Relaxed structures from a DFT study of the aqueous cleavage of the Si-O bond of Si(OSiH3)(OH)2-OSiH3 (a cluster model of SiO2) by H2F3⁻; 3 further explicit waters

They can include metastable forms and fragments. Learned potentials proposed many of the starting structures.

The reactants' complex (3 F, 16 H, 7 O and 3 Si atoms, charge -1, singlet), relaxed in B3LYP-D4 in a continuum of water:
29
pbc="F F F"
O 0.736 -0.119 -1.062
Si 0.078 -1.264 -0.096
O -1.525 -1.064 0.078
O 0.292 -2.751 -0.716
Si 1.102 -4.183 -0.668
O 0.89 -1.155 1.306
Si 0.909 -1.109 2.949
F -0.052 2.1 2.151
F 0.124 4.029 -1.257
F -1.793 2.822 -1.655
O -0.736 0.823 -3.042
O 1.389 2.196 0.235
O -2.27 1.431 0.606
H 0.196 0.191 -1.849
H -1.847 -0.136 0.274
H 2.109 -4.213 -1.755
H 0.126 -5.279 -0.864
H 1.778 -4.34 0.643
H 1.894 -0.095 3.387
H 1.318 -2.44 3.459
H -0.436 -0.778 3.474
H 1.011 2.909 -0.334
H 1.225 1.356 -0.264
H -1.427 0.203 -3.322
H -0.782 3.485 -1.45
H -1.212 1.556 -2.578
H 0.591 2.143 1.337
H -1.568 1.722 1.224
H -2.121 1.962 -0.212

The products' complex (3 F, 16 H, 7 O and 3 Si atoms, charge -1, singlet), relaxed in B3LYP-D4 in a continuum of water:
29
pbc="F F F"
O 1.698 -1.034 -1.029
Si 1.067 0.354 -1.544
O -0.553 0.374 -1.653
O 1.618 1.618 -0.695
Si 1.547 3.248 -0.438
O 0.227 -0.084 2.104
Si 1.549 0.704 2.702
F 0.517 -2.249 0.84
F 1.595 0.529 -3.056
F -3.385 -1.426 0.873
O -1.767 -1.923 -2.626
O -1.847 0.812 0.571
O -1.784 -2.873 -0.099
H 1.243 -1.552 -0.288
H -1.095 0.558 -0.815
H 1.643 3.958 -1.737
H 2.686 3.621 0.428
H 0.267 3.592 0.223
H 2.78 0.311 1.974
H 1.313 2.159 2.552
H 1.735 0.402 4.145
H -1.127 0.586 1.209
H -2.495 0.083 0.682
H -1.75 -2.617 -1.061
H -1.336 -1.069 -2.391
H -1.154 -2.353 -3.242
H 0.344 -0.984 1.658
H -2.657 -2.098 0.44
H -0.877 -2.649 0.275

An intermediate (3 F, 16 H, 7 O and 3 Si atoms, charge -1, singlet), relaxed in B3LYP-D4 in a continuum of water:
29
pbc="F F F"
O 1.009 0.192 2.171
Si -0.313 -0.607 1.526
O -0.116 -1.846 0.39
O -1.871 -0.238 2.011
Si -2.924 -0.84 3.117
O -0.395 0.576 0.236
Si -1.745 1.196 -0.466
F -0.204 -1.81 2.804
F 3.407 -0.151 -0.678
F 0.544 -0.4 -3.483
O 1.494 -1.653 -1.713
O 1.897 1.644 -0.536
O 1.366 2.142 -3.105
H 1.375 -0.253 2.948
H -0.017 -2.721 0.795
H -4.193 -0.086 2.961
H -2.432 -0.654 4.505
H -3.199 -2.281 2.888
H -2.702 0.135 -0.871
H -2.449 2.17 0.406
H -1.304 1.917 -1.687
H 2.697 0.731 -0.59
H 0.856 -1.721 -0.945
H 2.272 -1.152 -1.356
H 0.966 -0.966 -2.67
H 1.034 1.252 -0.202
H 1.72 1.907 -1.485
H 1.059 1.235 -3.338
H 2.169 2.281 -3.629
